Relaxed structures: Fm-3m SrF2(111) on Fm-3m SrS(100)

6 cells of SrF2(111) on 5 of SrS(100), with [10-1] along [011]; the film is strained by +4.3% and +0.4% in the plane and −1.9% along its normal. The learned potential PET-MAD placed the film on the substrate, for up to three pairs of terminations. DFT then relaxed up to 6 Å on each side of the interface, with the rest of the substrate held and the rest of the film rigid, and the same atoms of each slab alone.

The interface (72 F, 30 S and 66 Sr atoms), relaxed in r2SCAN+rVV10:
168
Lattice="4.2603 0 0 0 21.3013 0 0 0 50.4" pbc="T T F"
S 0.004 0.003 7.487
Sr 2.134 2.133 7.533
S 0.004 4.264 7.487
Sr 2.134 6.393 7.533
S 0.004 8.524 7.487
Sr 2.134 10.653 7.533
S 0.004 12.784 7.487
Sr 2.134 14.913 7.533
S 0.004 17.044 7.487
Sr 2.134 19.174 7.533
Sr 0.005 0.004 10.475
S 2.133 2.134 10.49
Sr 0.005 4.264 10.475
S 2.133 6.395 10.49
Sr 0.005 8.524 10.475
S 2.133 10.655 10.49
Sr 0.005 12.785 10.475
S 2.133 14.915 10.49
Sr 0.005 17.045 10.475
S 2.133 19.175 10.49
S 0 0 13.497
Sr 2.13 2.13 13.497
S 0 4.26 13.497
Sr 2.13 6.39 13.497
S 0 8.521 13.497
Sr 2.13 10.651 13.497
S 0 12.781 13.497
Sr 2.13 14.911 13.497
S 0 17.041 13.497
Sr 2.13 19.171 13.497
Sr 0 0 16.509
S 2.13 2.13 16.509
Sr 0 4.26 16.509
S 2.13 6.39 16.509
Sr 0 8.521 16.509
S 2.13 10.651 16.509
Sr 0 12.781 16.509
S 2.13 14.911 16.509
Sr 0 17.041 16.509
S 2.13 19.171 16.509
S 4.257 0.032 19.491
Sr 2.123 2.142 19.501
S 4.258 4.265 19.49
Sr 2.129 6.376 19.501
S 4.259 8.494 19.497
Sr 2.137 10.633 19.529
S 0.01 12.763 19.548
S 0.005 17.058 19.538
Sr 2.134 19.194 19.53
Sr 2.135 14.915 19.579
Sr 4.219 0.099 22.459
S 2.074 2.199 22.529
Sr 0.045 4.26 22.455
S 2.14 6.332 22.545
Sr 4.174 8.426 22.45
S 2.157 10.526 22.542
Sr 0.12 12.687 22.536
Sr 4.255 17.142 22.541
S 2.187 19.313 22.526
S 2.091 14.901 22.619
F 3.555 0.647 24.844
F 0.45 18.069 24.778
F 0.729 4.439 24.894
F 3.427 8.215 24.907
F 0.745 11.856 24.959
F 3.22 15.109 25.558
Sr 1.126 2.07 25.659
Sr 3.042 5.782 25.663
Sr 1.142 9.396 25.746
Sr 3.166 19.704 25.73
Sr 2.991 12.798 25.957
Sr 1.083 16.122 25.975
F 3.113 3.246 26.494
F 1.041 6.929 26.511
F 1.121 20.855 26.496
F 3.173 10.43 26.625
F 2.923 17.546 26.737
F 0.953 13.8 26.777
F 1.013 2.094 28.162
F 3.134 5.683 28.166
F 1.034 9.244 28.221
F 3.187 19.902 28.251
F 3.101 12.746 28.377
F 0.966 16.302 28.383
Sr 3.145 3.278 29.009
Sr 1.002 6.848 29.024
Sr 1.032 21.023 29.024
Sr 3.154 10.392 29.092
Sr 0.98 13.942 29.148
Sr 3.122 17.506 29.107
F 3.135 0.913 29.86
F 1.005 4.463 29.86
F 3.135 8.014 29.86
F 1.005 11.564 29.86
F 3.135 15.114 29.86
F 1.005 18.664 29.86
F 3.136 3.305 31.545
F 1.006 6.855 31.545
F 3.136 10.405 31.545
F 1.006 13.955 31.545
F 3.136 17.506 31.545
F 1.006 21.056 31.545
Sr 3.135 0.926 32.338
Sr 1.005 4.476 32.338
Sr 3.135 8.026 32.338
Sr 1.005 11.576 32.338
Sr 3.135 15.127 32.338
Sr 1.005 18.677 32.338
F 1.005 2.097 33.13
F 3.135 5.647 33.13
F 1.005 9.197 33.13
F 3.135 12.747 33.13
F 1.005 16.297 33.13
F 3.135 19.848 33.13
F 3.136 0.938 34.815
F 1.006 4.488 34.815
F 3.136 8.038 34.815
F 1.006 11.588 34.815
F 3.136 15.139 34.815
F 1.006 18.689 34.815
Sr 1.005 2.109 35.607
Sr 3.135 5.66 35.607
Sr 1.005 9.21 35.607
Sr 3.135 12.76 35.607
Sr 1.005 16.31 35.607
Sr 3.135 19.86 35.607
F 3.135 3.28 36.4
F 1.005 6.83 36.4
F 3.135 10.38 36.4
F 1.005 13.931 36.4
F 3.135 17.481 36.4
F 1.005 21.031 36.4
F 1.006 2.121 38.084
F 3.136 5.671 38.084
F 1.006 9.222 38.084
F 3.136 12.772 38.084
F 1.006 16.322 38.084
F 3.136 19.872 38.084
Sr 3.129 3.292 38.879
Sr 0.999 6.842 38.879
Sr 3.129 10.393 38.879
Sr 0.999 13.943 38.879
Sr 3.129 17.493 38.879
Sr 0.999 21.043 38.879
F 3.136 0.913 39.679
F 1.005 4.463 39.679
F 3.136 8.014 39.679
F 1.005 11.564 39.679
F 3.136 15.114 39.679
F 1.005 18.664 39.679
F 3.138 3.32 41.333
F 1.008 6.87 41.333
F 3.138 10.421 41.333
F 1.008 13.971 41.333
F 3.138 17.521 41.333
F 1.008 21.071 41.333
Sr 3.136 0.94 42.129
Sr 1.006 4.49 42.129
Sr 3.136 8.041 42.129
Sr 1.006 11.591 42.129
Sr 3.136 15.141 42.129
Sr 1.006 18.691 42.129
F 1.008 2.126 42.893
F 3.139 5.676 42.893
F 1.008 9.226 42.893
F 3.139 12.777 42.893
F 1.008 16.327 42.893
F 3.139 19.877 42.893

The strained slab of Fm-3m SrF2(111) alone (72 F and 36 Sr atoms), relaxed in r2SCAN+rVV10:
108
Lattice="4.2603 0 0 0 21.3013 0 0 0 32" pbc="T T F"
F 3.139 0.909 7.081
F 1.011 4.46 7.08
F 3.139 8.009 7.082
F 1.011 11.56 7.079
F 3.141 15.112 7.079
F 1.01 18.66 7.078
Sr 1.008 2.094 7.846
Sr 3.134 5.644 7.845
Sr 1.007 9.194 7.846
Sr 3.136 12.745 7.843
Sr 1.008 16.295 7.843
Sr 3.136 19.845 7.845
F 3.14 3.263 8.643
F 1.009 6.815 8.643
F 3.139 10.365 8.643
F 1.009 13.915 8.64
F 3.139 17.466 8.642
F 1.008 21.018 8.641
F 1.008 2.123 10.293
F 3.139 5.674 10.293
F 1.009 9.224 10.292
F 3.139 12.776 10.291
F 1.008 16.325 10.293
F 3.137 19.876 10.295
Sr 3.138 3.295 11.095
Sr 1.006 6.845 11.095
Sr 3.137 10.396 11.096
Sr 1.006 13.947 11.093
Sr 3.136 17.496 11.095
Sr 1.005 21.046 11.095
F 3.137 0.917 11.889
F 1.007 4.467 11.889
F 3.137 8.017 11.889
F 1.007 11.567 11.889
F 3.137 15.118 11.889
F 1.007 18.668 11.889
F 3.138 3.308 13.573
F 1.008 6.859 13.573
F 3.138 10.409 13.573
F 1.008 13.959 13.573
F 3.138 17.509 13.573
F 1.008 21.059 13.573
Sr 3.137 0.929 14.366
Sr 1.007 4.48 14.366
Sr 3.137 8.03 14.366
Sr 1.007 11.58 14.366
Sr 3.137 15.13 14.366
Sr 1.007 18.68 14.366
F 1.007 2.1 15.158
F 3.137 5.65 15.158
F 1.007 9.201 15.158
F 3.137 12.751 15.158
F 1.007 16.301 15.158
F 3.137 19.851 15.158
F 3.138 0.942 16.843
F 1.008 4.492 16.843
F 3.138 8.042 16.843
F 1.008 11.592 16.843
F 3.138 15.142 16.843
F 1.008 18.693 16.843
Sr 1.007 2.113 17.636
Sr 3.137 5.663 17.636
Sr 1.007 9.213 17.636
Sr 3.137 12.763 17.636
Sr 1.007 16.314 17.636
Sr 3.137 19.864 17.636
F 3.137 3.284 18.428
F 1.007 6.834 18.428
F 3.137 10.384 18.428
F 1.007 13.934 18.428
F 3.137 17.484 18.428
F 1.007 21.035 18.428
F 1.008 2.125 20.113
F 3.138 5.675 20.113
F 1.008 9.225 20.113
F 3.138 12.775 20.113
F 1.008 16.326 20.113
F 3.138 19.876 20.113
Sr 3.131 3.296 20.907
Sr 1.001 6.846 20.907
Sr 3.131 10.396 20.907
Sr 1.001 13.947 20.907
Sr 3.131 17.497 20.907
Sr 1.001 21.047 20.907
F 3.138 0.917 21.707
F 1.008 4.467 21.707
F 3.138 8.017 21.707
F 1.008 11.567 21.707
F 3.138 15.118 21.707
F 1.008 18.668 21.707
F 3.14 3.324 23.361
F 1.01 6.874 23.361
F 3.14 10.424 23.361
F 1.01 13.974 23.361
F 3.14 17.525 23.361
F 1.01 21.075 23.361
Sr 3.138 0.944 24.157
Sr 1.008 4.494 24.157
Sr 3.138 8.044 24.157
Sr 1.008 11.594 24.157
Sr 3.138 15.145 24.157
Sr 1.008 18.695 24.157
F 1.01 2.129 24.922
F 3.141 5.68 24.922
F 1.01 9.23 24.922
F 3.141 12.78 24.922
F 1.01 16.33 24.922
F 3.141 19.881 24.922
